Relaxed structures from a DFT study of interstitial B at the coincidence interface of Si-terminated CoSi2(111) with Ti(0001)

They can include metastable forms and reference structures, such as a clean host or a free molecule. Learned potentials proposed many of the starting structures, and made any amorphous part.

A periodic cell (BCo35Si70Ti48), relaxed in r2SCAN with the first 33 atoms held:
154
Lattice="9.3964 3.255 0 -7.5171 6.51 0 0 0 24.5495" pbc="T T T"
Ti -2.582 3.976 19.993
Ti -0.262 5.551 19.993
Ti -2.786 6.772 19.993
Ti 3.938 2.813 20.149
Ti 2.344 4.962 20.149
Ti 5.002 5.268 20.149
Ti 0.181 2.94 20.342
Ti -5.064 4.898 20.342
Ti -0.746 8.461 20.342
Ti 1.876 1.006 20.948
Ti 7.598 4.386 20.948
Ti 1.81 7.652 20.948
Si 1.96 3.298 22.224
Si 5.571 3.313 22.224
Si 3.753 6.433 22.224
Si 0.003 0.008 22.316
Si -1.723 3.297 22.284
Si -3.803 6.368 22.284
Si -0.104 6.634 22.284
Co 3.776 2.086 22.809
Co -1.877 5.433 22.825
Co 1.795 5.466 22.809
Co 5.712 5.491 22.809
Co 0.103 2.148 22.915
Co -5.711 5.361 22.915
Co -0.022 8.79 22.915
Si -3.765 4.341 23.73
Si 0.013 4.343 23.73
Si 3.761 4.348 23.66
Si -1.878 7.614 23.73
Si 1.922 1.044 23.759
Si 7.541 4.407 23.759
Si 1.82 7.592 23.759
Si 3.775 2.177 0.638
Si -1.869 5.441 0.639
Si 1.877 5.443 0.638
Si 5.656 5.453 0.639
Si 0.035 2.191 0.685
Si -5.635 5.421 0.685
Si -0.004 8.716 0.685
Co -3.742 4.356 1.439
Co 0.011 4.364 1.437
Co 3.769 4.36 1.369
Co 7.525 4.381 1.45
Co -1.873 7.609 1.438
Co 1.874 7.6 1.45
Co 1.914 1.098 1.45
Si 0.014 0.021 2.207
Si -1.864 3.288 2.213
Si 1.899 3.279 2.2
Si 5.643 3.28 2.193
Si -3.735 6.52 2.216
Si 0.001 6.525 2.212
Si 3.77 6.522 2.2
Si 1.906 1.116 3.745
Si -3.737 4.37 3.741
Si 0.028 4.375 3.739
Si 3.779 4.375 3.703
Si 7.542 4.38 3.744
Si -1.861 7.63 3.739
Si 1.896 7.63 3.744
Co 0.024 0.037 4.501
Co -1.85 3.292 4.508
Co 1.912 3.288 4.498
Co 5.657 3.296 4.487
Co -3.736 6.539 4.513
Co 0.02 6.545 4.507
Co 3.774 6.541 4.498
Si 0.031 2.206 5.268
Si 3.789 2.204 5.268
Si -5.617 5.457 5.264
Si -1.855 5.46 5.276
Si 1.9 5.456 5.268
Si 5.659 5.463 5.257
Si 0.021 8.72 5.252
Si 0.036 0.054 6.794
Si -1.84 3.312 6.8
Si 1.925 3.296 6.796
Si 5.674 3.315 6.785
Si -3.719 6.553 6.806
Si 0.023 6.554 6.798
Si 3.777 6.555 6.799
Co 0.031 8.727 7.543
Co 0.04 2.229 7.57
Co 3.819 2.21 7.579
Co -5.604 5.476 7.565
Co -1.843 5.473 7.584
Co 1.887 5.462 7.578
Co 5.676 5.496 7.559
Si 1.927 1.146 8.344
Si 3.791 4.391 8.282
Si 7.551 4.384 8.325
Si 1.917 7.64 8.34
Si -3.723 4.413 8.369
Si 0.011 4.387 8.396
Si -1.824 7.633 8.382
Si 0.031 2.221 9.802
Si 3.836 2.21 9.846
Si -5.59 5.525 9.819
Si 1.874 5.467 9.845
Si 5.684 5.495 9.802
Si 0.062 8.717 9.775
Si -1.84 5.489 9.852
Co 3.799 4.422 10.581
Co 1.924 1.186 10.683
Co 7.551 4.354 10.654
Co -3.735 4.517 10.739
Co -1.723 7.611 10.746
Co 1.943 7.652 10.678
Co -0.05 4.343 10.792
Si 3.858 6.558 11.194
Si 0.107 0.078 11.297
Si -2.062 3.231 11.344
Si 5.596 3.322 11.326
Si 1.98 3.389 11.351
Si -3.664 6.743 11.438
Si 0.157 6.432 11.495
Ti 0.077 8.71 12.439
Ti -0.067 2.359 12.472
Ti -5.496 5.483 12.682
Ti -1.851 5.341 12.797
Ti 2.255 6.78 13.126
Ti 3.84 4.215 13.226
Ti 2.367 1.647 13.318
Ti 6.923 4.532 13.334
Ti 5.396 6.583 13.377
Ti -2.466 8.105 13.438
Ti 0.925 4.633 13.54
B -0.12 6.862 13.646
Ti -0.127 0.205 14.134
Ti -1.911 3.458 15.195
Ti -3.316 5.968 15.203
Ti -0.88 8.555 15.337
Ti 0.645 2.732 15.431
Ti 5.506 4.543 15.531
Ti 2.8 5.327 15.533
Ti -0.628 5.81 15.501
Ti 4.038 7.616 15.456
Ti 3.411 2.699 15.631
Ti 1.417 7.617 15.553
Ti -5.742 6.988 15.889
Ti 8.38 3.806 16.45
Ti -2.681 7.911 17.434
Ti 5.586 6.485 17.485
Ti 0.985 4.671 17.561
Ti -2.002 5.295 17.75
Ti 3.787 4.41 17.875
Ti -1.058 2.653 17.972
Ti -4.618 6.035 18.02
Ti 0.04 7.485 17.969
Ti 1.851 2.097 18.187
Ti 6.405 3.716 18.168
Ti 2.757 7.018 18.151
Ti 1.896 9.749 19.006

A periodic cell (BCo35Si70Ti48), relaxed in r2SCAN with the first 33 atoms held:
154
Lattice="9.3964 3.255 0 -7.5171 6.51 0 0 0 24.5495" pbc="T T T"
Ti -2.582 3.976 19.993
Ti -0.262 5.551 19.993
Ti -2.786 6.772 19.993
Ti 3.938 2.813 20.149
Ti 2.344 4.962 20.149
Ti 5.002 5.268 20.149
Ti 0.181 2.94 20.342
Ti -5.064 4.898 20.342
Ti -0.746 8.461 20.342
Ti 1.876 1.006 20.948
Ti 7.598 4.386 20.948
Ti 1.81 7.652 20.948
Si 1.96 3.298 22.224
Si 5.571 3.313 22.224
Si 3.753 6.433 22.224
Si 0.003 0.008 22.316
Si -1.723 3.297 22.284
Si -3.803 6.368 22.284
Si -0.104 6.634 22.284
Co 3.776 2.086 22.809
Co -1.877 5.433 22.825
Co 1.795 5.466 22.809
Co 5.712 5.491 22.809
Co 0.103 2.148 22.915
Co -5.711 5.361 22.915
Co -0.022 8.79 22.915
Si -3.765 4.341 23.73
Si 0.013 4.343 23.73
Si 3.761 4.348 23.66
Si -1.878 7.614 23.73
Si 1.922 1.044 23.759
Si 7.541 4.407 23.759
Si 1.82 7.592 23.759
Si 3.786 2.166 0.636
Si -1.858 5.432 0.637
Si 1.889 5.433 0.635
Si 5.667 5.442 0.637
Si 0.046 2.18 0.683
Si -5.624 5.41 0.683
Si 0.008 8.706 0.683
Co 1.926 1.084 1.447
Co -3.728 4.344 1.435
Co 3.784 4.346 1.366
Co 0.023 4.353 1.434
Co 7.538 4.369 1.449
Co -1.86 7.598 1.435
Co 1.888 7.586 1.447
Si -1.848 3.275 2.207
Si 1.915 3.265 2.189
Si 5.659 3.265 2.193
Si -7.488 6.515 2.202
Si -3.72 6.506 2.208
Si 0.016 6.512 2.209
Si 3.786 6.507 2.193
Si 1.935 1.087 3.739
Si -3.705 4.343 3.734
Si 3.813 4.346 3.698
Si 0.056 4.351 3.733
Si 7.573 4.352 3.741
Si -1.83 7.605 3.735
Si 1.929 7.599 3.739
Co -1.819 3.265 4.5
Co 1.941 3.259 4.481
Co 5.694 3.267 4.49
Co -7.461 6.512 4.493
Co -3.704 6.509 4.501
Co 0.052 6.522 4.504
Co 3.813 6.508 4.488
Si 0.063 2.173 5.246
Si 3.821 2.174 5.249
Si 1.936 5.425 5.249
Si -5.581 5.422 5.253
Si -1.82 5.431 5.265
Si 5.697 5.432 5.259
Si 0.058 8.689 5.263
Si -1.794 3.273 6.788
Si 1.968 3.251 6.777
Si 5.725 3.27 6.788
Si -7.432 6.51 6.784
Si -3.671 6.509 6.79
Si 0.077 6.521 6.794
Si 3.835 6.508 6.786
Co 0.081 2.172 7.535
Co 3.858 2.162 7.551
Co -5.547 5.423 7.551
Co -1.792 5.439 7.572
Co 1.946 5.416 7.55
Co 5.734 5.45 7.566
Co 0.087 8.69 7.567
Si 1.969 1.092 8.323
Si 3.85 4.344 8.265
Si 1.972 7.587 8.327
Si 0.074 4.33 8.353
Si 7.604 4.341 8.351
Si -3.664 4.363 8.364
Si -1.773 7.604 8.368
Si 0.084 2.157 9.758
Si 3.893 2.174 9.808
Si -5.531 5.444 9.791
Si -1.766 5.444 9.82
Si 1.964 5.397 9.806
Si 5.762 5.455 9.822
Si 0.126 8.679 9.822
Co 1.948 1.105 10.649
Co 3.882 4.338 10.553
Co 0.03 4.266 10.706
Co 7.632 4.324 10.71
Co -3.65 4.447 10.739
Co -1.685 7.597 10.742
Co 2.035 7.577 10.655
Si 2.069 3.311 11.312
Si -7.411 6.439 11.345
Si 0.252 6.38 11.342
Si 3.919 6.435 11.282
Si -3.643 6.721 11.315
Si -1.957 3.206 11.422
Si 5.714 3.335 11.362
Ti 0.069 2.212 12.393
Ti -5.368 5.417 12.524
Ti -1.805 5.499 12.593
Ti 0.038 8.533 12.607
Ti 3.837 4.365 13.228
Ti 2.217 6.819 13.229
Ti 4.882 1.739 13.297
Ti 2.316 1.583 13.363
Ti -3.789 3.456 13.414
Ti 0.929 4.542 13.4
Ti 7.074 4.585 13.521
B -1.24 3.608 13.789
Ti -7.342 6.477 14.175
Ti -0.776 5.73 15.148
Ti -3.545 6.236 15.149
Ti 0.213 2.665 15.275
Ti -1.103 8.494 15.268
Ti 3.973 7.597 15.357
Ti 3.159 2.605 15.529
Ti 5.273 4.533 15.595
Ti 2.598 5.261 15.581
Ti 1.37 7.593 15.702
Ti -2.407 3.557 15.761
Ti 8.063 3.688 16.381
Ti -6.257 6.842 16.414
Ti 0.654 4.702 17.444
Ti 4.753 1.693 17.485
Ti -1.969 5.542 17.665
Ti 5.165 6.571 17.741
Ti 3.713 4.264 17.87
Ti -0.051 7.426 17.908
Ti -0.986 2.539 18.002
Ti -4.61 6.11 17.997
Ti 1.874 2.277 18.156
Ti 2.605 7.163 18.229
Ti 6.349 3.957 18.252
Ti 9.324 3.255 19.013

A periodic cell (BCo35Si70Ti48), relaxed in r2SCAN with the first 33 atoms held:
154
Lattice="9.3964 3.255 0 -7.5171 6.51 0 0 0 24.5495" pbc="T T T"
Ti -2.582 3.976 19.993
Ti -0.262 5.551 19.993
Ti -2.786 6.772 19.993
Ti 3.938 2.813 20.149
Ti 2.344 4.962 20.149
Ti 5.002 5.268 20.149
Ti 0.181 2.94 20.342
Ti -5.064 4.898 20.342
Ti -0.746 8.461 20.342
Ti 1.876 1.006 20.948
Ti 7.598 4.386 20.948
Ti 1.81 7.652 20.948
Si 1.96 3.298 22.224
Si 5.571 3.313 22.224
Si 3.753 6.433 22.224
Si 0.003 0.008 22.316
Si -1.723 3.297 22.284
Si -3.803 6.368 22.284
Si -0.104 6.634 22.284
Co 3.776 2.086 22.809
Co -1.877 5.433 22.825
Co 1.795 5.466 22.809
Co 5.712 5.491 22.809
Co 0.103 2.148 22.915
Co -5.711 5.361 22.915
Co -0.022 8.79 22.915
Si -3.765 4.341 23.73
Si 0.013 4.343 23.73
Si 3.761 4.348 23.66
Si -1.878 7.614 23.73
Si 1.922 1.044 23.759
Si 7.541 4.407 23.759
Si 1.82 7.592 23.759
Si 3.762 2.179 0.638
Si -1.881 5.444 0.64
Si 1.867 5.446 0.639
Si 5.644 5.454 0.639
Si 0.022 2.193 0.686
Si -5.648 5.423 0.686
Si -0.016 8.718 0.685
Co -3.755 4.358 1.438
Co -0.002 4.368 1.439
Co 3.757 4.361 1.371
Co -1.887 7.611 1.44
Co 1.896 1.1 1.452
Co 7.51 4.383 1.452
Co 1.86 7.603 1.451
Si -0.004 0.023 2.213
Si -1.88 3.291 2.214
Si 1.883 3.282 2.203
Si 5.627 3.282 2.2
Si -3.753 6.524 2.217
Si -0.016 6.53 2.216
Si 3.754 6.525 2.201
Si 1.869 1.123 3.748
Si -3.768 4.377 3.739
Si -0.005 4.384 3.741
Si 3.749 4.378 3.706
Si 7.508 4.384 3.748
Si -1.895 7.635 3.742
Si 1.864 7.635 3.747
Co -0.013 0.04 4.51
Co -1.883 3.3 4.508
Co 1.874 3.296 4.503
Co 5.624 3.297 4.498
Co -3.775 6.545 4.513
Co 3.745 6.547 4.497
Co -0.014 6.556 4.512
Si -0.008 2.212 5.27
Si 3.749 2.21 5.269
Si -5.655 5.463 5.272
Si -1.892 5.47 5.274
Si 1.867 5.466 5.266
Si 5.626 5.468 5.255
Si -0.015 8.725 5.278
Si -0.028 0.056 6.806
Si -1.893 3.328 6.8
Si 1.863 3.311 6.803
Si 5.622 3.312 6.797
Si -3.781 6.563 6.805
Si -0.028 6.57 6.805
Si 3.74 6.569 6.799
Co -0.03 2.229 7.571
Co 3.751 2.214 7.578
Co -5.665 5.486 7.576
Co -1.905 5.496 7.58
Co 1.847 5.496 7.571
Co 5.636 5.495 7.555
Co -0.025 8.731 7.586
Si -0.031 4.396 8.347
Si 3.742 4.403 8.272
Si 1.856 1.152 8.351
Si -3.789 4.412 8.352
Si 7.487 4.38 8.372
Si -1.885 7.658 8.402
Si 1.857 7.667 8.379
Si -0.064 2.199 9.807
Si 3.767 2.236 9.842
Si -5.693 5.534 9.844
Si -1.903 5.517 9.83
Si 1.841 5.512 9.826
Si 5.604 5.491 9.805
Si -0.01 8.735 9.859
Co 3.759 4.42 10.563
Co 1.81 1.196 10.688
Co 7.469 4.341 10.739
Co -0.091 4.373 10.683
Co -3.812 4.488 10.691
Co 1.879 7.708 10.748
Co -1.829 7.649 10.804
Si -2.095 3.266 11.241
Si 1.923 3.42 11.258
Si 3.742 6.551 11.297
Si -3.754 6.688 11.268
Si 0.111 6.448 11.413
Si 5.483 3.364 11.532
Si -0.012 0.09 11.575
Ti -0.098 2.57 12.469
Ti -1.872 5.348 12.714
Ti -5.383 5.532 12.725
Ti -0.203 8.577 12.672
Ti 3.66 4.487 13.144
Ti 2.161 1.687 13.222
Ti -3.945 3.447 13.317
Ti 7.135 4.699 13.304
Ti 2.081 7.08 13.298
Ti -2.815 7.836 13.411
Ti 0.963 4.725 13.454
B 5.482 3.334 13.723
Ti -0.083 0.201 14.204
Ti -1.808 3.627 15.181
Ti -0.57 6.141 15.238
Ti -3.262 5.945 15.256
Ti 6.571 2.311 15.41
Ti 0.728 2.863 15.397
Ti 3.513 2.904 15.405
Ti 5.569 4.844 15.55
Ti 2.757 5.484 15.541
Ti 4.086 7.663 15.468
Ti -5.587 7.117 15.825
Ti 1.539 7.885 15.895
Ti -0.906 0.805 16.477
Ti 0.861 4.844 17.443
Ti -2.83 7.987 17.405
Ti 5.495 6.615 17.625
Ti -1.929 5.359 17.706
Ti 3.755 4.36 17.841
Ti -0.039 7.482 17.945
Ti -1.139 2.703 18.012
Ti 1.839 2.203 18.137
Ti 6.416 3.712 18.111
Ti -4.698 6.074 18.057
Ti 2.728 7.027 18.235
Ti -0.001 0.022 19.015

A periodic cell (BCo35Si70Ti48), relaxed in r2SCAN with the first 33 atoms held:
154
Lattice="9.3964 3.255 0 -7.5171 6.51 0 0 0 24.5495" pbc="T T T"
Ti -2.582 3.976 19.993
Ti -0.262 5.551 19.993
Ti -2.786 6.772 19.993
Ti 3.938 2.813 20.149
Ti 2.344 4.962 20.149
Ti 5.002 5.268 20.149
Ti 0.181 2.94 20.342
Ti -5.064 4.898 20.342
Ti -0.746 8.461 20.342
Ti 1.876 1.006 20.948
Ti 7.598 4.386 20.948
Ti 1.81 7.652 20.948
Si 1.96 3.298 22.224
Si 5.571 3.313 22.224
Si 3.753 6.433 22.224
Si 0.003 0.008 22.316
Si -1.723 3.297 22.284
Si -3.803 6.368 22.284
Si -0.104 6.634 22.284
Co 3.776 2.086 22.809
Co -1.877 5.433 22.825
Co 1.795 5.466 22.809
Co 5.712 5.491 22.809
Co 0.103 2.148 22.915
Co -5.711 5.361 22.915
Co -0.022 8.79 22.915
Si -3.765 4.341 23.73
Si 0.013 4.343 23.73
Si 3.761 4.348 23.66
Si -1.878 7.614 23.73
Si 1.922 1.044 23.759
Si 7.541 4.407 23.759
Si 1.82 7.592 23.759
Si 3.778 2.157 0.637
Si -1.863 5.424 0.638
Si 1.882 5.425 0.635
Si 5.661 5.436 0.638
Si 0.04 2.17 0.685
Si -5.63 5.401 0.683
Si -0.001 8.697 0.684
Co -3.734 4.337 1.437
Co 0.017 4.342 1.435
Co 3.775 4.337 1.365
Co 7.529 4.359 1.45
Co -1.869 7.588 1.437
Co 1.879 7.577 1.445
Co 1.919 1.072 1.451
Si -1.856 3.263 2.217
Si 1.906 3.252 2.196
Si 5.649 3.255 2.196
Si -7.5 6.504 2.202
Si -3.728 6.495 2.22
Si 0.006 6.499 2.207
Si 3.778 6.497 2.187
Si 1.916 1.062 3.745
Si -3.713 4.323 3.738
Si 0.046 4.323 3.735
Si 3.793 4.327 3.697
Si 7.55 4.329 3.744
Si -1.85 7.585 3.738
Si 1.908 7.577 3.737
Co -1.825 3.236 4.513
Co 1.931 3.231 4.492
Co 5.665 3.248 4.493
Co -7.489 6.487 4.493
Co -3.72 6.49 4.518
Co 0.03 6.494 4.496
Co 3.795 6.492 4.476
Si -5.605 5.401 5.25
Si 1.919 5.403 5.241
Si 0.053 2.141 5.266
Si 3.804 2.147 5.28
Si -1.837 5.404 5.269
Si 5.677 5.415 5.253
Si 0.027 8.661 5.261
Si -1.793 3.22 6.801
Si 1.96 3.216 6.784
Si 5.683 3.25 6.786
Si -3.697 6.474 6.802
Si 0.051 6.471 6.784
Si 3.807 6.492 6.769
Si 1.908 9.72 6.779
Co -5.606 5.402 7.544
Co 1.938 5.393 7.539
Co 0.103 2.112 7.572
Co 3.838 2.128 7.605
Co -1.809 5.385 7.579
Co 5.693 5.435 7.557
Co 0.018 8.633 7.567
Si 0.078 4.282 8.318
Si 3.816 4.31 8.29
Si 7.578 4.315 8.283
Si -3.724 4.356 8.335
Si 1.923 7.557 8.31
Si 1.982 1.028 8.385
Si -1.822 7.534 8.394
Si 0.167 2.047 9.797
Si -5.651 5.392 9.797
Si -1.772 5.376 9.815
Si 1.964 5.362 9.789
Si 5.658 5.458 9.774
Si 0.043 8.626 9.79
Si 3.87 2.097 9.864
Co 3.842 4.324 10.613
Co 7.612 4.314 10.594
Co 1.91 7.593 10.645
Co 0.099 4.183 10.65
Co -3.747 4.585 10.734
Co 2.15 0.918 10.848
Co -1.865 7.421 10.863
Si 5.746 3.333 11.148
Si -2.042 3.221 11.165
Si 0.192 6.318 11.207
Si 2.063 3.151 11.332
Si 3.797 6.475 11.297
Si -7.478 6.502 11.37
Si -3.607 6.412 12.232
Ti -0.173 2.36 12.432
Ti -0.136 8.442 12.488
Ti -1.37 5.098 12.741
Ti 4.262 2.37 12.786
Ti -5.86 5.295 12.808
Ti -3.726 3.817 13.242
Ti 6.763 4.625 13.283
Ti 1.769 6.684 13.316
B -1.906 7.194 13.303
Ti 1.964 1.402 13.519
Ti 1.359 4.248 13.54
Ti 3.956 4.963 13.455
Ti 8.9 3.419 14.155
Ti -3.394 6.376 14.867
Ti 6.121 2.135 15.018
Ti -0.516 6.012 15.138
Ti 0.254 2.754 15.379
Ti 4.21 7.491 15.446
Ti -2.265 3.696 15.479
Ti 3.093 2.709 15.563
Ti 5.404 4.738 15.715
Ti 1.495 7.9 15.745
Ti 2.532 5.439 15.807
Ti -6.134 6.963 16.102
Ti 8.017 3.717 16.515
Ti 0.616 4.678 17.507
Ti -2.781 8.147 17.453
Ti -2.01 5.508 17.559
Ti 5.324 6.568 17.753
Ti 3.733 4.275 17.893
Ti -0.059 7.399 17.873
Ti -1.145 2.595 18.019
Ti -4.664 6.084 17.952
Ti 1.795 2.212 18.17
Ti 2.652 7.176 18.228
Ti 6.32 3.834 18.311
Ti 9.354 3.267 18.999

A periodic cell (BCo35Si70Ti48), relaxed in r2SCAN with the first 33 atoms held:
154
Lattice="9.3964 3.255 0 -7.5171 6.51 0 0 0 24.5495" pbc="T T T"
Ti -2.582 3.976 19.993
Ti -0.262 5.551 19.993
Ti -2.786 6.772 19.993
Ti 3.938 2.813 20.149
Ti 2.344 4.962 20.149
Ti 5.002 5.268 20.149
Ti 0.181 2.94 20.342
Ti -5.064 4.898 20.342
Ti -0.746 8.461 20.342
Ti 1.876 1.006 20.948
Ti 7.598 4.386 20.948
Ti 1.81 7.652 20.948
Si 1.96 3.298 22.224
Si 5.571 3.313 22.224
Si 3.753 6.433 22.224
Si 0.003 0.008 22.316
Si -1.723 3.297 22.284
Si -3.803 6.368 22.284
Si -0.104 6.634 22.284
Co 3.776 2.086 22.809
Co -1.877 5.433 22.825
Co 1.795 5.466 22.809
Co 5.712 5.491 22.809
Co 0.103 2.148 22.915
Co -5.711 5.361 22.915
Co -0.022 8.79 22.915
Si -3.765 4.341 23.73
Si 0.013 4.343 23.73
Si 3.761 4.348 23.66
Si -1.878 7.614 23.73
Si 1.922 1.044 23.759
Si 7.541 4.407 23.759
Si 1.82 7.592 23.759
Si 3.769 2.17 0.637
Si -1.875 5.435 0.638
Si 1.872 5.438 0.637
Si 5.652 5.445 0.637
Si 0.029 2.185 0.684
Si -5.642 5.412 0.685
Si -0.009 8.709 0.685
Co 1.905 1.087 1.448
Co -3.748 4.345 1.437
Co 0.003 4.359 1.437
Co 3.764 4.352 1.367
Co -1.879 7.601 1.436
Co 7.522 4.372 1.45
Co 1.868 7.592 1.453
Si 0.006 0.01 2.213
Si -1.87 3.279 2.217
Si 1.891 3.27 2.19
Si 5.638 3.271 2.191
Si -3.743 6.509 2.208
Si -0.008 6.517 2.217
Si 3.763 6.513 2.201
Si 1.887 1.094 3.741
Si -3.748 4.345 3.738
Si 0.009 4.363 3.737
Si 3.768 4.36 3.699
Si 7.535 4.364 3.744
Si -1.873 7.611 3.735
Si 1.881 7.612 3.748
Co 0.01 0.015 4.512
Co -1.862 3.275 4.515
Co 1.889 3.272 4.481
Co 5.652 3.28 4.482
Co -3.751 6.509 4.499
Co 0 6.531 4.516
Co 3.763 6.522 4.501
Si 3.772 2.183 5.206
Si 0.015 2.186 5.273
Si -5.632 5.435 5.278
Si -1.871 5.439 5.287
Si 1.884 5.436 5.26
Si 5.648 5.444 5.26
Si 0.007 8.7 5.274
Si 0.004 0.018 6.805
Si -1.857 3.287 6.81
Si 1.89 3.271 6.775
Si 5.668 3.291 6.776
Si -3.745 6.499 6.785
Si 0.004 6.526 6.805
Si 3.76 6.539 6.803
Co 3.793 2.162 7.475
Co 0.019 2.191 7.581
Co -1.874 5.448 7.608
Co 1.868 5.437 7.566
Co -5.63 5.455 7.59
Co 5.66 5.471 7.566
Co 0.008 8.696 7.584
Si 3.774 4.348 8.241
Si 1.892 1.113 8.352
Si -3.762 4.381 8.397
Si -0.01 4.355 8.381
Si 7.529 4.358 8.356
Si -1.831 7.6 8.381
Si 1.897 7.614 8.359
Si 3.818 2.119 9.626
Si 0.023 2.186 9.822
Si 1.88 5.435 9.815
Si 5.64 5.452 9.812
Si 0.028 8.687 9.842
Si -5.626 5.51 9.856
Si -1.907 5.475 9.872
Co 3.789 4.268 10.514
Co 1.953 1.219 10.738
Co -0.096 4.319 10.743
Co 7.553 4.33 10.689
Co 1.936 7.622 10.7
Co -3.806 4.46 10.779
Co -1.824 7.624 10.803
Si 3.788 6.409 11.308
Si 0.063 0.059 11.383
Si -2.101 3.219 11.35
Si 1.89 3.472 11.424
Si 0.138 6.406 11.37
Si 5.659 3.371 11.459
B 3.748 2.445 11.644
Si -3.703 6.672 11.57
Ti -0.133 2.405 12.519
Ti 0.037 8.534 12.608
Ti -5.57 5.434 12.686
Ti -1.802 5.385 12.764
Ti 3.799 4.3 13.195
Ti 2.331 1.681 13.315
Ti 2.107 6.805 13.265
Ti 6.933 4.474 13.436
Ti 5.461 6.635 13.382
Ti 4.955 1.718 13.477
Ti 0.937 4.582 13.583
Ti -0.147 0.192 14.179
Ti -1.848 3.641 15.188
Ti -3.252 6.068 15.166
Ti -0.518 6.101 15.308
Ti 4.114 7.68 15.44
Ti -0.866 8.735 15.434
Ti 0.637 2.794 15.477
Ti 3.362 2.803 15.639
Ti 5.471 4.653 15.559
Ti 2.774 5.425 15.569
Ti 1.599 7.842 15.829
Ti -5.714 7.06 15.891
Ti 8.377 3.987 16.467
Ti -2.736 7.962 17.424
Ti -3.786 3.287 17.484
Ti 0.9 4.811 17.478
Ti -1.932 5.355 17.668
Ti 3.765 4.414 17.9
Ti -1.104 2.684 18.017
Ti -4.635 6.068 18.015
Ti 0.023 7.494 17.961
Ti 1.836 2.177 18.173
Ti 6.405 3.729 18.166
Ti 2.794 7.035 18.205
Ti -7.489 6.503 19

A periodic cell (BCo35Si70Ti48), relaxed in r2SCAN with the first 33 atoms held:
154
Lattice="9.3964 3.255 0 -7.5171 6.51 0 0 0 24.5495" pbc="T T T"
Ti -2.582 3.976 19.993
Ti -0.262 5.551 19.993
Ti -2.786 6.772 19.993
Ti 3.938 2.813 20.149
Ti 2.344 4.962 20.149
Ti 5.002 5.268 20.149
Ti 0.181 2.94 20.342
Ti -5.064 4.898 20.342
Ti -0.746 8.461 20.342
Ti 1.876 1.006 20.948
Ti 7.598 4.386 20.948
Ti 1.81 7.652 20.948
Si 1.96 3.298 22.224
Si 5.571 3.313 22.224
Si 3.753 6.433 22.224
Si 0.003 0.008 22.316
Si -1.723 3.297 22.284
Si -3.803 6.368 22.284
Si -0.104 6.634 22.284
Co 3.776 2.086 22.809
Co -1.877 5.433 22.825
Co 1.795 5.466 22.809
Co 5.712 5.491 22.809
Co 0.103 2.148 22.915
Co -5.711 5.361 22.915
Co -0.022 8.79 22.915
Si -3.765 4.341 23.73
Si 0.013 4.343 23.73
Si 3.761 4.348 23.66
Si -1.878 7.614 23.73
Si 1.922 1.044 23.759
Si 7.541 4.407 23.759
Si 1.82 7.592 23.759
Si 3.72 2.162 0.637
Si -1.924 5.428 0.637
Si 1.819 5.427 0.64
Si 5.599 5.437 0.635
Si -0.027 2.178 0.683
Si -5.696 5.403 0.684
Si -0.06 8.701 0.682
Co 1.844 1.079 1.444
Co -3.808 4.337 1.435
Co -0.06 4.346 1.438
Co 3.706 4.34 1.367
Co 7.455 4.363 1.447
Co -1.936 7.594 1.435
Co 1.806 7.577 1.449
Si -1.947 3.265 2.216
Si 1.822 3.258 2.187
Si 5.565 3.259 2.199
Si 9.33 3.253 2.192
Si -3.811 6.5 2.197
Si -0.079 6.503 2.215
Si 3.695 6.499 2.192
Si 1.748 1.081 3.735
Si -3.891 4.332 3.735
Si -0.136 4.337 3.738
Si 3.633 4.338 3.701
Si 7.382 4.34 3.74
Si -2.009 7.594 3.734
Si 1.742 7.587 3.741
Co -2.026 3.245 4.515
Co 9.254 3.248 4.478
Co 1.745 3.252 4.479
Co 5.496 3.255 4.498
Co -3.901 6.505 4.485
Co -0.141 6.503 4.51
Co 3.617 6.5 4.489
Si -0.143 2.16 5.241
Si -2.034 5.418 5.249
Si 3.612 2.163 5.255
Si -5.79 5.416 5.252
Si 1.733 5.412 5.26
Si 5.478 5.415 5.285
Si -0.148 8.675 5.255
Si -2.113 3.232 6.805
Si 1.685 3.241 6.771
Si 5.435 3.24 6.794
Si 9.187 3.245 6.764
Si -3.974 6.504 6.768
Si -0.211 6.486 6.799
Si 3.545 6.505 6.784
Co -0.206 2.15 7.532
Co -2.131 5.413 7.543
Co 3.548 2.146 7.56
Co -5.859 5.433 7.551
Co 1.671 5.399 7.571
Co 5.382 5.404 7.614
Co -0.195 8.659 7.559
Si 1.656 1.098 8.349
Si -0.259 4.323 8.274
Si 7.291 4.335 8.303
Si -2.089 7.58 8.324
Si 1.673 7.565 8.348
Si -4.008 4.327 8.356
Si 3.518 4.288 8.367
Si -5.901 5.479 9.742
Si 3.53 2.102 9.805
Si -0.261 2.165 9.771
Si 1.612 5.308 9.803
Si -2.223 5.411 9.797
Si -0.21 8.678 9.789
Si 5.31 5.406 9.88
Co -0.383 4.277 10.574
Co 7.243 4.322 10.623
Co -4.091 4.399 10.734
Co 1.7 7.511 10.717
Co -2.077 7.591 10.671
Co 1.6 1.198 10.776
Co 3.283 4.135 10.801
B 1.362 3.31 10.945
Si -0.239 6.411 11.031
Si -2.304 3.236 11.338
Si 5.349 3.286 11.319
Si 9.061 3.333 11.357
Si 3.535 6.247 11.531
Si -3.947 6.702 11.469
Ti -5.879 5.36 12.236
Ti -0.181 2.463 12.495
Ti -0.203 8.338 12.527
Ti 1.24 5.05 12.565
Si 2.334 2.757 12.686
Ti -1.943 5.521 12.714
Ti 6.773 4.497 13.221
Ti 4.786 1.822 13.394
Ti -3.977 3.649 13.464
Ti 3.961 4.538 13.462
Ti 2.178 7.182 13.737
Ti -5.028 7.088 13.894
Ti 9.196 3.329 14.059
Ti 0.846 3.268 14.962
Ti -0.217 6.387 15.084
Ti -1.758 4.068 15.152
Ti 6.596 2.538 15.308
Ti -2.976 6.406 15.408
Ti 3.34 2.78 15.621
Ti -5.268 4.749 15.551
Ti -1.381 1.581 15.678
Ti 5.324 4.91 15.686
Ti 2.536 5.667 15.661
Ti 1.584 8.504 16.34
Ti 1.2 0.936 16.404
Ti -3.618 3.552 17.459
Ti 0.943 4.672 17.468
Ti 5.007 1.82 17.603
Ti -1.694 5.463 17.672
Ti 3.777 4.373 17.894
Ti -1.022 2.789 17.994
Ti -4.602 6.144 17.957
Ti 0.188 7.419 18.012
Ti 6.765 3.85 18.15
Ti 3.016 7.074 18.167
Ti 2.086 2.271 18.317
Ti 0.077 0.034 18.988
